Relaxed point defects in AlNbN2 (P63/mmc)

Each is one defect in a periodic cell, named by the atoms that it adds and removes. Nearby atoms may have rearranged, and its site needn't be the most stable one. Unless it was free, the lattice is the bulk crystal's, which may come from another functional.

One N vacancy (Al24N47Nb24, charge -2, atomic moments summing to 0.8 μB), loosely relaxed in r2SCAN:
95
Lattice="8.7579 5.0564 0 0 10.1128 0 0 0 10.246" pbc="T T T"
Al 4.377 2.527 0.002
Al 2.913 5.056 0.004
Al 5.829 5.056 0
Al 1.46 7.584 0.001
Al 4.373 7.586 0
Al 2.922 10.11 -0.001
Al 5.833 10.118 0
Al 8.753 10.12 0.001
Al 7.295 12.645 0.002
Al 1.473 2.527 0.051
Al 7.274 7.601 0.058
Al 0.009 10.096 0.051
N 4.36 4.207 1.1
N 1.456 4.252 1.089
N 2.912 6.741 1.105
N 5.783 6.74 1.088
N 1.499 9.233 1.087
N 4.382 9.269 1.096
N 7.272 9.322 1.089
N 2.962 11.78 1.085
N 5.833 11.805 1.106
N 8.755 11.814 1.1
N 7.264 14.303 1.088
Nb 7.28 5.914 2.495
Nb 8.727 8.439 2.507
Nb 1.473 10.939 2.514
Nb 2.881 3.342 2.56
Nb 5.833 3.378 2.56
Nb 1.454 5.901 2.562
Nb 4.367 5.896 2.56
Nb 2.927 8.427 2.564
Nb 5.844 8.433 2.565
Nb 0.012 8.465 2.56
Nb 4.38 10.95 2.564
Nb 7.296 10.968 2.562
N 1.466 4.222 4.036
N 4.373 4.207 4.017
N 0.003 6.749 4.017
N 2.917 6.739 4.017
N 5.818 6.749 4.036
N 8.748 6.744 3.981
N 1.465 9.254 4.037
N 4.378 9.271 4.026
N 7.284 9.288 4.036
N 2.933 11.802 4.036
N 5.84 11.804 4.016
N 7.298 14.314 4.036
Al 1.448 2.527 5.094
Al 4.374 2.532 5.117
Al -0.001 5.047 5.106
Al 2.917 5.05 5.116
Al 5.847 5.062 5.103
Al 8.752 5.065 5.095
Al 1.455 7.587 5.119
Al 4.379 7.585 5.121
Al 7.297 7.583 5.1
Al 2.908 10.12 5.108
Al 5.838 10.113 5.12
Al 7.302 12.647 5.117
N 1.448 0.85 6.236
N 2.914 3.372 6.243
N 5.835 3.376 6.239
N 1.455 5.9 6.24
N 4.376 5.896 6.24
N 7.3 5.905 6.239
N 2.919 8.426 6.241
N 5.839 8.428 6.245
N 8.753 8.421 6.238
N 4.379 10.957 6.24
N 7.299 10.96 6.24
N 8.755 13.488 6.245
Nb 2.908 1.688 7.685
Nb 1.453 4.208 7.688
Nb 4.374 4.214 7.683
Nb 7.299 4.222 7.689
Nb 2.916 6.74 7.68
Nb 5.84 6.745 7.687
Nb 8.752 6.744 7.695
Nb 1.453 9.279 7.685
Nb 4.38 9.269 7.68
Nb 7.296 9.267 7.687
Nb 5.837 11.803 7.68
Nb 8.754 11.8 7.683
N 2.914 3.369 9.131
N 5.833 3.371 9.126
N 1.457 5.903 9.125
N 4.372 5.897 9.124
N 0 8.432 9.131
N 2.922 8.425 9.121
N 5.837 8.429 9.127
N 4.382 10.956 9.121
N 7.296 10.963 9.125
N 1.448 0.848 9.154
N 7.308 5.91 9.163
N 8.753 8.413 9.161

One interstitial Al atom (Al25N48Nb24, charge +1), loosely relaxed in r2SCAN:
97
Lattice="8.7579 5.0564 0 0 10.1128 0 0 0 10.246" pbc="T T T"
Al 2.927 5.101 0.01
Al 5.754 5.051 0.004
Al 4.387 7.545 0.012
Al 1.46 7.59 0.015
Al 5.876 10.125 0.011
Al 8.721 10.186 0.004
Al 4.374 12.636 0.016
Al 7.263 12.61 0.01
Al 1.293 0.938 0.848
N 8.541 6.865 0.862
N 1.454 4.248 1.079
N 4.366 4.198 1.111
N 7.266 4.199 1.08
N 2.926 6.742 1.119
N 5.826 6.728 1.097
N 0.008 6.761 1.111
N 4.436 9.237 1.133
N 1.545 9.266 1.146
N 7.304 9.287 1.097
N 2.964 11.728 1.148
N 5.842 11.791 1.119
Nb 0.029 3.323 2.537
Nb 7.354 5.898 2.537
Nb 2.934 3.356 2.586
Nb 1.472 5.887 2.563
Nb 4.403 5.887 2.567
Nb 0.022 8.421 2.585
Nb 2.97 8.392 2.607
Nb 5.877 8.406 2.566
Nb 4.433 10.93 2.606
Nb 7.322 10.939 2.567
Nb 5.856 13.478 2.563
Nb 1.638 10.852 3.03
N 1.48 4.211 4.013
N 4.409 4.224 4.006
N 0.006 6.711 4.006
N 2.947 6.714 4.018
N 5.872 6.727 4.005
N 4.43 9.241 4.043
N 7.328 9.248 4.004
N 5.877 11.787 4.018
N 7.311 14.309 4.012
N 0.016 1.676 4.082
N 3.061 1.804 4.106
N 1.427 9.088 4.106
Al 0.003 5.045 5.094
Al 2.941 5.056 5.107
Al 5.85 5.059 5.093
Al 1.464 7.537 5.149
Al 4.4 7.572 5.121
Al 7.317 7.573 5.109
Al 5.86 10.1 5.121
Al 7.309 12.622 5.107
Al 4.422 12.661 5.148
Al 1.478 2.569 5.171
Al 2.959 10.09 5.181
Al 8.732 15.133 5.17
N 5.826 3.367 6.228
N 1.457 5.912 6.229
N 4.373 5.899 6.228
N 7.283 5.892 6.231
N 5.842 8.425 6.23
N 8.756 8.444 6.23
N 7.294 10.96 6.229
N 2.918 3.394 6.256
N 2.926 8.426 6.261
N 4.383 10.949 6.262
N 1.466 10.952 6.259
N 8.736 13.474 6.256
Nb 7.253 4.197 7.636
Nb 1.451 4.257 7.636
Nb 5.812 6.74 7.65
Nb 7.287 9.292 7.65
Nb 2.911 1.691 7.692
Nb 4.364 4.22 7.674
Nb 2.917 6.754 7.679
Nb 8.735 6.755 7.662
Nb 1.451 9.273 7.691
Nb 4.384 9.264 7.67
Nb 5.827 11.798 7.679
Nb 8.743 11.808 7.674
N 7.188 5.902 9.032
N 8.7 8.52 9.033
N 2.933 3.406 9.115
N 5.817 3.368 9.123
N 1.452 5.919 9.122
N 4.362 5.902 9.122
N 2.925 8.41 9.136
N 5.817 8.439 9.109
N 4.397 10.959 9.136
N 7.287 10.968 9.121
N 8.734 13.455 9.115
N 1.414 0.87 9.209
Al 1.381 2.908 10.016
Al 8.385 4.934 10.016
Al 7.191 7.646 10.175
Al 3.156 9.974 10.193

One interstitial Al atom (Al25N48Nb24, charge +3), loosely relaxed in r2SCAN:
97
Lattice="8.7579 5.0564 0 0 10.1128 0 0 0 10.246" pbc="T T T"
Al 5.753 5.041 0.011
Al 2.951 5.141 0.012
Al 4.436 7.515 0.01
Al 5.922 10.099 0.011
Al 8.724 10.198 0.011
Al 7.24 12.574 0.011
Al 1.46 0.849 0.518
N 0.011 1.684 1.129
N 2.907 1.685 1.133
N 4.354 4.209 1.126
N 7.233 4.177 1.137
N 1.459 4.296 1.141
N 5.856 6.725 1.126
N 2.925 6.768 1.124
N 4.446 9.231 1.139
N 1.464 9.285 1.126
N 7.321 9.265 1.125
N 5.82 11.781 1.125
N 8.75 11.824 1.125
Nb 0.005 3.386 2.589
Nb 2.916 3.385 2.589
Nb 5.822 3.361 2.579
Nb 1.461 5.921 2.581
Nb 4.379 5.9 2.58
Nb 7.291 5.889 2.588
Nb 2.937 8.423 2.588
Nb 5.86 8.418 2.58
Nb 4.391 10.944 2.588
Nb 7.299 10.955 2.58
Nb 8.746 13.482 2.587
Nb 1.461 10.955 2.812
N 1.46 4.225 4.018
N 4.374 4.216 4.011
N 7.29 4.208 4.017
N 2.924 6.746 4.012
N 5.841 6.736 4.01
N 4.39 9.264 4.019
N 7.305 9.272 4.012
N 5.838 11.792 4.011
N 8.754 11.803 4.01
N 8.732 6.758 4.06
N 1.462 9.238 4.06
N 2.948 11.814 4.06
Al 4.382 2.53 5.134
Al 2.922 5.064 5.122
Al 5.83 5.057 5.122
Al 1.458 7.579 5.133
Al 4.382 7.578 5.123
Al 7.293 7.587 5.135
Al 5.845 10.113 5.123
Al 8.753 10.12 5.123
Al 7.293 12.634 5.121
Al 1.459 2.554 5.166
Al 8.735 5.043 5.166
Al 2.941 10.1 5.166
N 1.457 0.843 6.242
N 2.92 3.381 6.241
N 5.827 3.366 6.229
N 1.457 5.909 6.229
N 4.377 5.899 6.232
N 7.286 5.897 6.241
N 2.924 8.419 6.24
N 5.845 8.422 6.23
N 8.753 8.437 6.241
N 4.386 10.954 6.242
N 7.295 10.955 6.232
N 8.747 13.476 6.239
Nb 1.457 4.241 7.645
Nb 7.27 4.198 7.645
Nb 4.401 9.254 7.645
Nb 2.924 1.692 7.665
Nb 4.377 4.219 7.672
Nb 2.921 6.738 7.671
Nb 5.831 6.74 7.671
Nb 8.747 6.746 7.664
Nb 1.455 9.257 7.661
Nb 7.295 9.274 7.671
Nb 5.841 11.798 7.671
Nb 8.749 11.794 7.67
N 1.457 10.945 9.037
N 2.953 3.411 9.114
N 5.831 3.367 9.131
N 1.458 5.904 9.131
N 4.379 5.898 9.131
N 7.245 5.908 9.113
N 2.936 8.373 9.111
N 5.843 8.423 9.131
N 8.722 8.468 9.113
N 4.427 10.963 9.114
N 7.296 10.955 9.131
N 8.739 13.43 9.112
Al 1.457 3.004 10.102
Al 3.318 9.872 10.099
Al 8.357 14.934 10.094
Al 4.387 2.533 10.242
Al 1.458 7.571 10.24
Al 7.288 7.591 10.242

One interstitial Al atom (Al25N48Nb24, charge -1), loosely relaxed in r2SCAN:
97
Lattice="8.7579 5.0564 0 0 10.1128 0 0 0 10.246" pbc="T T T"
Al 5.827 5.057 -0.001
Al 4.381 7.577 0.001
Al 5.845 10.113 0
Al 8.751 10.12 0
N 2.956 1.708 0.932
N 8.721 6.763 0.93
N 1.459 9.227 0.932
N 1.458 4.218 1.064
N 4.373 4.215 1.079
N 7.293 4.213 1.065
N 2.918 6.746 1.079
N 5.841 6.741 1.082
N 4.38 9.269 1.062
N 7.3 9.267 1.081
N 5.834 11.795 1.079
N 8.754 11.801 1.079
Al 1.459 0.843 1.591
Nb 0.003 3.336 2.548
Nb 2.922 3.342 2.547
Nb 5.843 3.373 2.529
Nb 1.459 5.896 2.529
Nb 4.377 5.901 2.53
Nb 7.33 5.915 2.548
Nb 0.027 8.439 2.546
Nb 2.89 8.442 2.548
Nb 5.838 8.428 2.529
Nb 4.351 10.973 2.548
Nb 7.298 10.954 2.53
Nb 1.474 10.954 3.845
N 3.216 1.862 4.034
N 1.459 4.248 4.006
N 4.4 4.249 3.982
N 7.27 4.197 4.006
N 2.936 6.708 3.984
N 5.804 6.741 3.981
N 8.475 6.906 4.045
N 1.454 8.93 4.036
N 4.415 9.248 4.005
N 7.28 9.3 3.982
N 5.878 11.799 3.984
N 8.737 11.763 3.982
Al 4.464 2.579 5.135
Al 2.946 5.072 5.081
Al 5.811 5.072 5.08
Al 1.459 7.486 5.134
Al 4.381 7.549 5.081
Al 7.215 7.633 5.135
Al 5.868 10.128 5.081
Al 8.728 10.131 5.08
Al 7.297 12.61 5.081
Al 1.452 2.78 5.274
Al 8.54 4.935 5.275
Al 3.144 9.981 5.275
N 1.457 0.841 6.193
N 2.939 3.426 6.248
N 5.841 3.375 6.226
N 1.457 5.894 6.226
N 4.377 5.9 6.221
N 7.236 5.892 6.249
N 5.833 8.429 6.225
N 8.732 8.484 6.25
N 4.435 10.95 6.249
N 7.295 10.955 6.221
N 8.719 13.438 6.249
N 2.953 8.379 6.25
Nb 2.92 1.689 7.647
Nb 8.752 6.745 7.645
Nb 1.456 9.267 7.647
Nb 4.373 4.225 7.673
Nb 7.26 4.195 7.681
Nb 1.456 4.255 7.68
Nb 2.926 6.739 7.674
Nb 5.83 6.732 7.673
Nb 4.411 9.251 7.68
Nb 7.301 9.28 7.674
Nb 5.842 11.791 7.674
Nb 8.745 11.796 7.672
N 1.458 0.843 9.058
N 2.923 3.402 9.083
N 5.825 3.365 9.119
N 1.457 5.913 9.119
N 4.378 5.901 9.119
N 7.267 5.887 9.084
N 2.942 8.407 9.083
N 5.85 8.42 9.118
N 8.752 8.459 9.083
N 4.406 10.945 9.083
N 7.296 10.955 9.119
N 8.732 13.463 9.083
Al 1.458 2.632 10.107
Al 8.667 5.005 10.107
Al 3.007 10.061 10.109
Al 4.383 2.531 10.206
Al 2.923 5.065 10.245
Al 1.458 7.579 10.206
Al 7.293 7.587 10.207
Al 7.292 12.632 10.245

One interstitial Al atom (Al25N48Nb24, charge -3), loosely relaxed in r2SCAN:
97
Lattice="8.7579 5.0564 0 0 10.1128 0 0 0 10.246" pbc="T T T"
Al 2.922 5.064 0.001
Al 5.827 5.06 -0.001
Al 4.382 7.579 0.002
Al 5.844 10.113 0.002
Al 8.749 10.119 0
Al 7.291 12.632 0
N 8.72 6.762 0.908
N 1.461 9.231 0.908
N 2.954 11.816 0.908
N 1.456 4.221 1.049
N 4.389 9.264 1.049
N 4.376 4.215 1.072
N 7.289 4.211 1.05
N 2.916 6.746 1.07
N 5.844 6.741 1.069
N 7.302 9.264 1.07
N 5.833 11.798 1.07
N 8.754 11.798 1.072
Al 1.455 0.844 1.568
Nb 2.92 3.335 2.547
Nb 1.461 5.893 2.529
Nb 4.378 5.908 2.531
Nb 0.03 8.445 2.547
Nb 5.839 8.428 2.529
Nb 7.291 10.949 2.531
Nb 5.846 13.485 2.529
Nb 0.001 3.325 2.552
Nb 7.335 5.917 2.551
Nb 2.879 8.451 2.552
Nb 4.338 10.978 2.551
Nb 1.488 10.945 3.791
N 1.46 4.244 4.014
N 4.405 4.251 3.994
N 2.933 6.705 3.997
N 5.802 6.746 3.996
N 4.405 9.255 4.016
N 7.277 9.299 3.996
N 5.878 11.804 3.996
N 8.738 11.758 3.994
N 7.273 14.311 4.015
N 3.207 1.867 4.053
N 8.491 6.892 4.071
N 1.444 8.936 4.056
Al 4.468 2.579 5.136
Al 2.947 5.064 5.079
Al 5.818 5.076 5.081
Al 1.459 7.484 5.136
Al 4.375 7.557 5.079
Al 7.218 7.631 5.134
Al 5.86 10.13 5.079
Al 8.731 10.121 5.081
Al 7.306 12.612 5.081
Al 1.456 2.747 5.268
Al 8.568 4.951 5.266
Al 3.115 9.998 5.277
N 1.457 0.841 6.241
N 2.935 3.422 6.247
N 5.843 3.375 6.228
N 1.459 5.892 6.227
N 4.378 5.899 6.219
N 7.241 5.887 6.248
N 2.953 8.38 6.246
N 5.833 8.43 6.219
N 8.74 8.482 6.248
N 4.436 10.949 6.246
N 7.298 10.955 6.219
N 8.721 13.444 6.247
Nb 0.004 1.682 7.654
Nb 2.899 1.675 7.653
Nb 4.373 4.224 7.674
Nb 7.264 4.196 7.678
Nb 1.459 4.252 7.678
Nb 2.924 6.739 7.674
Nb 5.83 6.743 7.67
Nb 1.458 9.29 7.653
Nb 4.413 9.25 7.679
Nb 7.295 9.274 7.67
Nb 5.844 11.793 7.674
Nb 8.749 11.794 7.674
N 1.45 0.848 9.076
N 2.923 3.404 9.084
N 5.825 3.366 9.118
N 1.457 5.913 9.119
N 4.378 5.903 9.122
N 7.261 5.887 9.081
N 2.945 8.407 9.083
N 5.848 8.422 9.122
N 8.75 8.465 9.081
N 4.409 10.944 9.082
N 7.294 10.953 9.122
N 8.73 13.462 9.085
Al 1.456 2.632 10.11
Al 8.665 5.007 10.108
Al 3.009 10.06 10.111
Al 4.383 2.531 10.205
Al 1.459 7.579 10.205
Al 7.29 7.589 10.208

One interstitial Al atom (Al25N48Nb24, charge -2, atomic moments summing to 0.9 μB), loosely relaxed in r2SCAN:
97
Lattice="8.7579 5.0564 0 0 10.1128 0 0 0 10.246" pbc="T T T"
Al 2.922 5.064 -0.001
Al 5.828 5.058 -0.001
Al 4.381 7.578 0.001
Al 5.845 10.113 0.001
Al 8.75 10.12 0
Al 7.292 12.633 -0.001
N 8.722 6.761 0.919
N 1.46 9.23 0.921
N 2.955 11.817 0.92
N 1.457 4.221 1.056
N 4.375 4.215 1.074
N 7.29 4.211 1.058
N 2.917 6.745 1.074
N 5.841 6.741 1.075
N 4.386 9.265 1.056
N 7.3 9.267 1.075
N 5.835 11.797 1.074
N 8.754 11.8 1.075
Al 1.459 0.843 1.58
Nb 2.922 3.342 2.547
Nb 5.841 3.373 2.529
Nb 1.459 5.897 2.529
Nb 4.376 5.901 2.53
Nb 7.326 5.916 2.549
Nb 0.026 8.44 2.548
Nb 2.888 8.443 2.55
Nb 5.839 8.427 2.53
Nb 8.757 8.393 2.549
Nb 4.351 10.974 2.549
Nb 7.296 10.954 2.53
Nb 1.475 10.95 3.815
N 3.211 1.864 4.045
N 1.459 4.247 4.009
N 7.271 4.198 4.01
N 4.403 4.25 3.99
N 2.935 6.705 3.991
N 5.801 6.744 3.989
N 1.45 8.931 4.046
N 4.412 9.25 4.01
N 7.277 9.301 3.99
N 5.879 11.802 3.991
N 8.738 11.76 3.99
N 8.479 6.902 4.056
Al 4.466 2.579 5.135
Al 2.946 5.068 5.081
Al 5.814 5.074 5.081
Al 1.459 7.485 5.135
Al 4.377 7.553 5.081
Al 7.215 7.633 5.134
Al 5.864 10.13 5.08
Al 8.729 10.126 5.081
Al 7.302 12.612 5.082
Al 1.453 2.764 5.271
Al 8.553 4.943 5.27
Al 3.132 9.989 5.274
N 2.937 3.424 6.248
N 5.842 3.375 6.227
N 1.457 5.894 6.227
N 4.378 5.899 6.221
N 7.239 5.89 6.249
N 2.954 8.38 6.249
N 5.833 8.43 6.223
N 8.735 8.483 6.25
N 4.436 10.949 6.249
N 1.46 10.953 6.216
N 7.297 10.955 6.221
N 8.72 13.441 6.249
Nb 0 1.684 7.649
Nb 2.911 1.683 7.65
Nb 1.456 9.278 7.65
Nb 4.374 4.225 7.674
Nb 7.26 4.194 7.679
Nb 1.458 4.256 7.678
Nb 2.925 6.737 7.673
Nb 5.831 6.737 7.673
Nb 4.413 9.25 7.68
Nb 7.298 9.278 7.673
Nb 5.845 11.795 7.673
Nb 8.746 11.795 7.673
N 1.456 0.845 9.065
N 2.923 3.403 9.083
N 5.825 3.366 9.118
N 1.457 5.913 9.118
N 4.378 5.901 9.12
N 7.265 5.887 9.083
N 2.943 8.407 9.082
N 5.85 8.42 9.12
N 8.752 8.461 9.082
N 4.408 10.944 9.082
N 7.295 10.954 9.12
N 8.731 13.463 9.083
Al 1.458 2.631 10.109
Al 8.668 5.005 10.109
Al 3.008 10.061 10.111
Al 4.383 2.531 10.207
Al 1.459 7.579 10.207
Al 7.292 7.588 10.209

One interstitial Nb atom (Al24N48Nb25, charge +1), loosely relaxed in r2SCAN:
97
Lattice="8.7579 5.0564 0 0 10.1128 0 0 0 10.246" pbc="T T T"
Al 1.485 2.561 0.014
Al 4.356 2.561 0.017
Al 2.919 5.044 0.015
Al 4.402 7.617 0.016
Al 7.272 7.617 0.016
Al 5.837 10.102 0.013
N 7.058 4.357 1.036
N 1.707 9.421 1.03
N 8.755 11.551 1.015
N 2.94 1.732 1.102
N 1.469 4.203 1.1
N 4.348 4.238 1.104
N 2.934 6.752 1.085
N 5.818 6.782 1.103
N 8.756 6.778 1.079
N 4.412 9.294 1.101
N 7.284 9.258 1.1
N 5.822 11.809 1.081
Nb 0.007 8.455 1.413
Nb 2.919 3.39 2.556
Nb 5.837 3.423 2.559
Nb 1.433 5.894 2.552
Nb 4.364 5.926 2.556
Nb 7.268 5.901 2.556
Nb 5.837 8.445 2.555
Nb 8.755 8.424 2.553
Nb 2.927 8.485 2.556
Nb 7.32 10.945 2.551
Nb 1.497 10.967 2.555
Nb 4.398 10.984 2.554
Nb 0.01 8.431 3.692
N 0 1.722 4.026
N 2.941 1.732 4.008
N 1.47 4.201 4.007
N 4.351 4.236 4.007
N 2.935 6.751 4.027
N 5.821 6.784 4.006
N 4.41 9.295 4.01
N 7.284 9.256 4.007
N 5.823 11.807 4.029
N 7.081 4.373 4.089
N 1.689 9.442 4.084
N 8.752 11.531 4.072
Al 1.484 2.56 5.095
Al 4.353 2.561 5.096
Al -0.001 4.981 5.144
Al 2.92 5.046 5.093
Al 5.765 5.119 5.149
Al 4.405 7.617 5.095
Al 7.273 7.616 5.095
Al 5.837 10.103 5.096
Al 2.997 10.178 5.147
Al 8.757 5.308 5.279
Al 1.666 7.482 5.29
Al 7.094 12.543 5.283
N 0 8.443 6.134
N -0.001 3.386 6.239
N 2.918 3.388 6.239
N 4.377 5.918 6.238
N 5.839 8.446 6.24
N 4.379 10.976 6.24
N 1.478 0.903 6.27
N 5.791 3.387 6.267
N 1.483 5.877 6.268
N 7.278 5.959 6.27
N 2.964 8.444 6.268
N 7.272 10.936 6.267
Nb 2.914 1.713 7.679
Nb 1.469 4.229 7.676
Nb 4.37 4.224 7.678
Nb 7.295 4.232 7.677
Nb 2.96 6.736 7.677
Nb 5.841 6.77 7.679
Nb 8.757 6.803 7.677
Nb 1.461 9.291 7.679
Nb 4.384 9.28 7.676
Nb 7.289 9.286 7.677
Nb 5.798 11.794 7.678
Nb 8.757 11.81 7.677
N 1.482 0.901 9.089
N 0 3.386 9.116
N 2.92 3.389 9.117
N 5.794 3.385 9.087
N 1.487 5.876 9.086
N 4.378 5.916 9.118
N 7.276 5.955 9.088
N 2.965 8.439 9.088
N 5.838 8.444 9.116
N 7.271 10.933 9.085
N 4.381 10.974 9.117
N 0 8.444 9.221
Al 0.001 0.255 10.069
Al 1.661 7.479 10.071
Al 7.1 12.537 10.075
Al 0 4.984 10.207
Al 5.762 5.117 10.211
Al 2.999 10.176 10.209

One interstitial Nb atom (Al24N48Nb25, charge +3, atomic moments summing to 1.8 μB), loosely relaxed in r2SCAN:
97
Lattice="8.7579 5.0564 0 0 10.1128 0 0 0 10.246" pbc="T T T"
N 8.547 6.864 1.001
N 1.462 9.024 1.002
N 3.134 11.92 1.005
N 1.457 4.221 1.076
N 4.391 4.235 1.101
N 7.291 4.212 1.076
N 2.927 6.721 1.098
N 5.816 6.746 1.099
N 4.384 9.267 1.078
N 7.283 9.287 1.098
N 5.86 11.802 1.099
N 8.746 11.777 1.101
Nb 1.459 0.844 1.364
Nb 2.946 3.372 2.541
Nb 5.855 3.381 2.541
Nb 1.46 5.882 2.541
Nb 4.376 5.902 2.542
Nb 7.293 5.928 2.543
Nb 0.014 8.405 2.541
Nb 2.907 8.403 2.541
Nb 5.828 8.434 2.542
Nb 8.729 8.419 2.542
Nb 4.394 10.977 2.541
Nb 7.295 10.953 2.542
Nb 1.463 10.953 3.716
N 1.458 4.22 4.005
N 4.392 4.233 3.981
N 7.293 4.211 4.006
N 2.926 6.72 3.985
N 5.817 6.744 3.983
N 4.385 9.266 4.005
N 7.285 9.287 3.984
N 5.861 11.802 3.984
N 8.747 11.777 3.981
N 3.133 1.81 4.077
N 8.551 6.864 4.086
N 1.461 9.023 4.079
Al 4.454 2.572 5.139
Al 2.942 5.076 5.087
Al 5.807 5.069 5.087
Al 1.459 7.497 5.139
Al 4.382 7.553 5.088
Al 7.223 7.627 5.142
Al 5.866 10.125 5.088
Al 8.731 10.133 5.087
Al 7.292 12.61 5.087
Al 1.457 2.778 5.3
Al 8.541 4.933 5.301
Al 3.134 9.987 5.305
N 1.459 0.842 6.123
N 5.84 3.374 6.22
N 1.457 5.895 6.22
N 4.377 5.898 6.22
N 5.833 8.43 6.219
N 7.297 10.957 6.22
N 2.944 3.415 6.254
N 7.244 5.901 6.256
N 2.94 8.381 6.258
N 8.728 8.473 6.256
N 4.428 10.959 6.258
N 8.731 13.439 6.255
Nb 2.926 1.695 7.665
Nb 4.375 4.224 7.665
Nb 7.257 4.19 7.664
Nb 1.458 4.26 7.664
Nb 2.929 6.736 7.663
Nb 5.826 6.737 7.664
Nb 8.746 6.748 7.662
Nb 4.421 9.244 7.663
Nb 1.455 9.258 7.665
Nb 7.296 9.283 7.664
Nb 5.846 11.792 7.663
Nb 8.745 11.793 7.664
N 2.946 3.415 9.074
N 5.842 3.373 9.109
N 1.458 5.894 9.109
N 4.378 5.898 9.108
N 7.246 5.901 9.072
N 2.943 8.38 9.072
N 5.834 8.429 9.108
N 8.729 8.471 9.071
N 4.43 10.957 9.072
N 7.297 10.956 9.108
N 8.732 13.437 9.074
N 1.459 0.842 9.205
Al 1.458 2.778 10.027
Al 8.541 4.931 10.027
Al 3.134 9.987 10.024
Al 4.454 2.571 10.19
Al 2.943 5.077 10.242
Al 5.808 5.069 10.243
Al 1.459 7.498 10.189
Al 4.382 7.553 10.241
Al 7.223 7.627 10.188
Al 5.866 10.125 10.241
Al 8.731 10.132 10.243
Al 7.292 12.609 10.242

One interstitial Nb atom (Al24N48Nb25, charge +5), loosely relaxed in r2SCAN:
97
Lattice="8.7579 5.0564 0 0 10.1128 0 0 0 10.246" pbc="T T T"
N 8.567 6.857 0.98
N 1.48 9.049 0.993
N 3.117 11.894 0.998
N 1.457 4.211 1.083
N 4.384 4.224 1.114
N 7.302 4.218 1.083
N 2.927 6.727 1.109
N 5.826 6.742 1.109
N 4.382 9.268 1.086
N 7.291 9.282 1.108
N 5.854 11.799 1.11
N 8.751 11.789 1.114
Nb 1.455 0.843 1.349
Nb 2.931 3.375 2.54
Nb 1.461 5.89 2.541
Nb 4.38 5.9 2.542
Nb 7.292 5.917 2.543
Nb 0.006 8.416 2.54
Nb 2.922 8.407 2.542
Nb 5.843 8.425 2.543
Nb 8.739 8.427 2.543
Nb 4.398 10.962 2.542
Nb 7.298 10.955 2.542
Nb 5.851 13.489 2.541
Nb 1.458 0.843 3.729
N 1.46 4.211 3.998
N 4.385 4.224 3.968
N 7.303 4.215 3.998
N 2.926 6.727 3.974
N 5.828 6.74 3.975
N 4.381 9.268 3.999
N 7.294 9.282 3.975
N 5.854 11.8 3.974
N 8.752 11.789 3.968
N 8.571 6.854 4.104
N 1.468 9.051 4.09
N 3.111 11.905 4.086
Al 4.452 2.571 5.145
Al 2.943 5.081 5.094
Al 5.801 5.066 5.094
Al 1.459 7.499 5.146
Al 4.385 7.549 5.095
Al 5.871 10.124 5.095
Al 8.73 10.14 5.094
Al 7.288 12.607 5.093
Al 7.222 7.629 5.152
Al 1.454 2.794 5.328
Al 8.526 4.926 5.33
Al 3.145 9.979 5.327
N 1.458 0.842 6.113
N 5.843 3.376 6.216
N 1.457 5.892 6.216
N 4.376 5.898 6.217
N 5.828 8.433 6.217
N 7.296 10.958 6.217
N 2.95 3.416 6.254
N 7.237 5.907 6.258
N 2.938 8.375 6.258
N 8.719 8.476 6.258
N 4.431 10.964 6.257
N 8.734 13.432 6.255
Nb 2.924 1.69 7.665
Nb 4.378 4.224 7.665
Nb 7.258 4.194 7.663
Nb 1.456 4.257 7.664
Nb 2.925 6.733 7.665
Nb 5.821 6.739 7.663
Nb 8.748 6.747 7.661
Nb 4.413 9.249 7.663
Nb 1.457 9.262 7.665
Nb 7.291 9.285 7.663
Nb 5.847 11.796 7.665
Nb 8.748 11.791 7.664
N 2.951 3.413 9.075
N 5.844 3.375 9.113
N 1.458 5.89 9.113
N 4.377 5.897 9.111
N 7.236 5.908 9.068
N 2.941 8.374 9.072
N 5.829 8.432 9.11
N 8.718 8.476 9.068
N 4.432 10.961 9.073
N 7.297 10.958 9.111
N 8.736 13.432 9.074
N 1.453 0.844 9.217
Al 1.449 2.794 9.997
Al 8.523 4.929 9.993
Al 3.148 9.976 10.005
Al 2.944 5.08 10.235
Al 5.801 5.066 10.236
Al 1.461 7.498 10.182
Al 4.387 7.548 10.235
Al 7.221 7.629 10.177
Al 5.872 10.124 10.234
Al 8.73 10.14 10.236
Al 7.289 12.607 10.235
Al 4.453 12.682 10.184
